Relaxed structures from a DFT study of Zn(C2H5)2Cl adsorbed on Ru(0001)

They can include metastable forms and reference structures, such as a clean host or a free molecule. Learned potentials proposed many of the starting structures, and made any amorphous part.

A slab (C4ClH10Ru64Zn), relaxed in rev-vdW-DF2 with the first 32 atoms held:
80
Lattice="10.8425 0 0 -5.4212 9.3898 0 0 0 22.5" pbc="T T F"
Ru 0 1.565 6
Ru 2.711 1.565 6
Ru 5.421 1.565 6
Ru 8.132 1.565 6
Ru -1.355 3.912 6
Ru 1.355 3.912 6
Ru 4.066 3.912 6
Ru 6.777 3.912 6
Ru -2.711 6.26 6
Ru 0 6.26 6
Ru 2.711 6.26 6
Ru 5.421 6.26 6
Ru -4.066 8.607 6
Ru -1.355 8.607 6
Ru 1.355 8.607 6
Ru 4.066 8.607 6
Ru 1.355 0.783 8.138
Ru 4.066 0.783 8.138
Ru 6.777 0.783 8.138
Ru 9.487 0.783 8.138
Ru 0 3.13 8.138
Ru 2.711 3.13 8.138
Ru 5.421 3.13 8.138
Ru 8.132 3.13 8.138
Ru -1.355 5.477 8.138
Ru 1.355 5.477 8.138
Ru 4.066 5.477 8.138
Ru 6.777 5.477 8.138
Ru -2.711 7.825 8.138
Ru 0 7.825 8.138
Ru 2.711 7.825 8.138
Ru 5.421 7.825 8.138
Ru 0.004 1.562 10.28
Ru 2.715 1.56 10.268
Ru 5.432 1.567 10.284
Ru 8.139 1.565 10.261
Ru -1.351 3.906 10.261
Ru 1.367 3.909 10.261
Ru 4.066 3.908 10.271
Ru 6.786 3.907 10.264
Ru -2.707 6.25 10.284
Ru 0.013 6.258 10.259
Ru 2.715 6.258 10.307
Ru 5.425 6.263 10.271
Ru -4.059 8.606 10.268
Ru -1.348 8.603 10.268
Ru 1.364 8.597 10.259
Ru 4.075 8.599 10.261
Ru 1.375 0.771 12.319
Ru 4.068 0.782 12.327
Ru 6.753 0.789 12.322
Ru 9.507 0.79 12.328
Ru 0.003 3.11 12.328
Ru 2.723 3.087 12.316
Ru 5.428 3.114 12.325
Ru 8.12 3.137 12.326
Ru -1.373 5.495 12.322
Ru 6.794 5.48 12.325
Ru -2.709 7.824 12.327
Ru -0.033 7.844 12.313
Ru 5.464 7.836 12.316
Ru 1.263 5.423 12.398
Ru 4.139 5.435 12.375
Ru 2.711 7.932 12.398
Zn 2.57 6.341 14.319
H 9.533 0.751 14.468
H 0.049 3.103 14.465
H -0.403 5.602 14.519
H 1.719 9.287 14.515
C 0.64 5.225 14.617
C 2.567 8.571 14.616
Cl 4.467 5.246 14.931
C 0.652 3.788 15.12
C 3.816 9.278 15.124
H 1.666 3.363 15.176
H 4.69 8.613 15.186
H 0.961 5.869 15.485
H 2.165 7.972 15.482
H 9.075 0.354 16.114
H 0.172 3.692 16.112

A slab (C4ClH10Ru64Zn), relaxed in rev-vdW-DF2 with the first 32 atoms held:
80
Lattice="10.8425 0 0 -5.4212 9.3898 0 0 0 22.5" pbc="T T F"
Ru 0 1.565 6
Ru 2.711 1.565 6
Ru 5.421 1.565 6
Ru 8.132 1.565 6
Ru -1.355 3.912 6
Ru 1.355 3.912 6
Ru 4.066 3.912 6
Ru 6.777 3.912 6
Ru -2.711 6.26 6
Ru 0 6.26 6
Ru 2.711 6.26 6
Ru 5.421 6.26 6
Ru -4.066 8.607 6
Ru -1.355 8.607 6
Ru 1.355 8.607 6
Ru 4.066 8.607 6
Ru 1.355 0.783 8.138
Ru 4.066 0.783 8.138
Ru 6.777 0.783 8.138
Ru 9.487 0.783 8.138
Ru 0 3.13 8.138
Ru 2.711 3.13 8.138
Ru 5.421 3.13 8.138
Ru 8.132 3.13 8.138
Ru -1.355 5.477 8.138
Ru 1.355 5.477 8.138
Ru 4.066 5.477 8.138
Ru 6.777 5.477 8.138
Ru -2.711 7.825 8.138
Ru 0 7.825 8.138
Ru 2.711 7.825 8.138
Ru 5.421 7.825 8.138
Ru 0.008 1.562 10.255
Ru 2.716 1.56 10.285
Ru 5.425 1.56 10.253
Ru 8.139 1.557 10.28
Ru -1.355 3.906 10.263
Ru 1.36 3.912 10.281
Ru 4.074 3.913 10.281
Ru 6.79 3.907 10.266
Ru -2.704 6.258 10.267
Ru 0.008 6.264 10.265
Ru 2.717 6.251 10.259
Ru 5.427 6.263 10.266
Ru -4.064 8.596 10.262
Ru -1.344 8.597 10.264
Ru 1.366 8.609 10.286
Ru 4.067 8.61 10.286
Ru 1.369 0.773 12.326
Ru 4.057 0.774 12.327
Ru 2.715 3.146 12.323
Ru 0.017 3.154 12.318
Ru 5.414 3.15 12.316
Ru 8.135 3.172 12.317
Ru -1.352 5.479 12.328
Ru 1.347 5.457 12.325
Ru 4.08 5.461 12.324
Ru 6.779 5.48 12.328
Ru -2.71 7.798 12.32
Ru -0.028 7.799 12.321
Ru 5.454 7.801 12.319
Ru 6.7 0.833 12.404
Ru 9.571 0.833 12.405
Ru 2.713 7.746 12.369
Zn 8.135 0.134 14.34
H 1.331 0.746 14.471
H 4.083 0.767 14.451
H -0.653 2.322 14.563
H 6.085 2.319 14.57
C 6.233 1.223 14.656
C 10.03 1.229 14.661
Cl 2.713 7.314 14.907
C 0.45 0.52 15.13
C 4.96 0.524 15.111
H -0.366 8.817 15.13
H -5.078 8.815 15.157
H 6.926 1.212 15.546
H 9.329 1.238 15.545
H 0.772 0.866 16.131
H 4.632 0.865 16.111

A slab (C4ClH10Ru64Zn), relaxed in rev-vdW-DF2 with the first 32 atoms held:
80
Lattice="10.8425 0 0 -5.4212 9.3898 0 0 0 22.5" pbc="T T F"
Ru 0 1.565 6
Ru 2.711 1.565 6
Ru 5.421 1.565 6
Ru 8.132 1.565 6
Ru -1.355 3.912 6
Ru 1.355 3.912 6
Ru 4.066 3.912 6
Ru 6.777 3.912 6
Ru -2.711 6.26 6
Ru 0 6.26 6
Ru 2.711 6.26 6
Ru 5.421 6.26 6
Ru -4.066 8.607 6
Ru -1.355 8.607 6
Ru 1.355 8.607 6
Ru 4.066 8.607 6
Ru 1.355 0.783 8.138
Ru 4.066 0.783 8.138
Ru 6.777 0.783 8.138
Ru 9.487 0.783 8.138
Ru 0 3.13 8.138
Ru 2.711 3.13 8.138
Ru 5.421 3.13 8.138
Ru 8.132 3.13 8.138
Ru -1.355 5.477 8.138
Ru 1.355 5.477 8.138
Ru 4.066 5.477 8.138
Ru 6.777 5.477 8.138
Ru -2.711 7.825 8.138
Ru 0 7.825 8.138
Ru 2.711 7.825 8.138
Ru 5.421 7.825 8.138
Ru 0.004 1.558 10.282
Ru 2.717 1.565 10.253
Ru 5.425 1.555 10.287
Ru 8.142 1.564 10.259
Ru -1.352 3.908 10.28
Ru 1.363 3.909 10.285
Ru 4.081 3.908 10.263
Ru 6.777 3.903 10.265
Ru -2.704 6.263 10.263
Ru 0.007 6.254 10.255
Ru 2.721 6.264 10.262
Ru 5.426 6.255 10.267
Ru -4.054 8.598 10.266
Ru -1.345 8.605 10.28
Ru 1.353 8.605 10.286
Ru 4.067 8.601 10.266
Ru 1.335 0.779 12.316
Ru 9.509 0.779 12.324
Ru -0.011 3.118 12.323
Ru 2.714 3.142 12.327
Ru 8.146 3.147 12.325
Ru 5.43 3.168 12.321
Ru -1.367 5.451 12.318
Ru 1.371 5.469 12.327
Ru 4.09 5.49 12.319
Ru 6.777 5.474 12.328
Ru -2.745 7.801 12.317
Ru 2.749 7.809 12.319
Ru 5.421 7.821 12.328
Ru 3.985 0.824 12.404
Ru 6.847 0.819 12.369
Ru -0.001 7.726 12.405
Zn -0.118 9.319 14.342
H 2.753 3.124 14.461
H 1.372 5.506 14.46
H 2.388 0.622 14.568
H -0.978 6.447 14.571
C 3.415 1.03 14.66
C -0.108 7.129 14.659
Cl 7.223 1.026 14.906
C 3.397 2.482 15.119
H 4.398 2.941 15.135
C 1.138 6.385 15.12
H 2.036 7.021 15.139
H 3.76 0.427 15.549
H -0.454 7.734 15.547
H 2.942 2.596 16.121
H 1.006 5.932 16.12
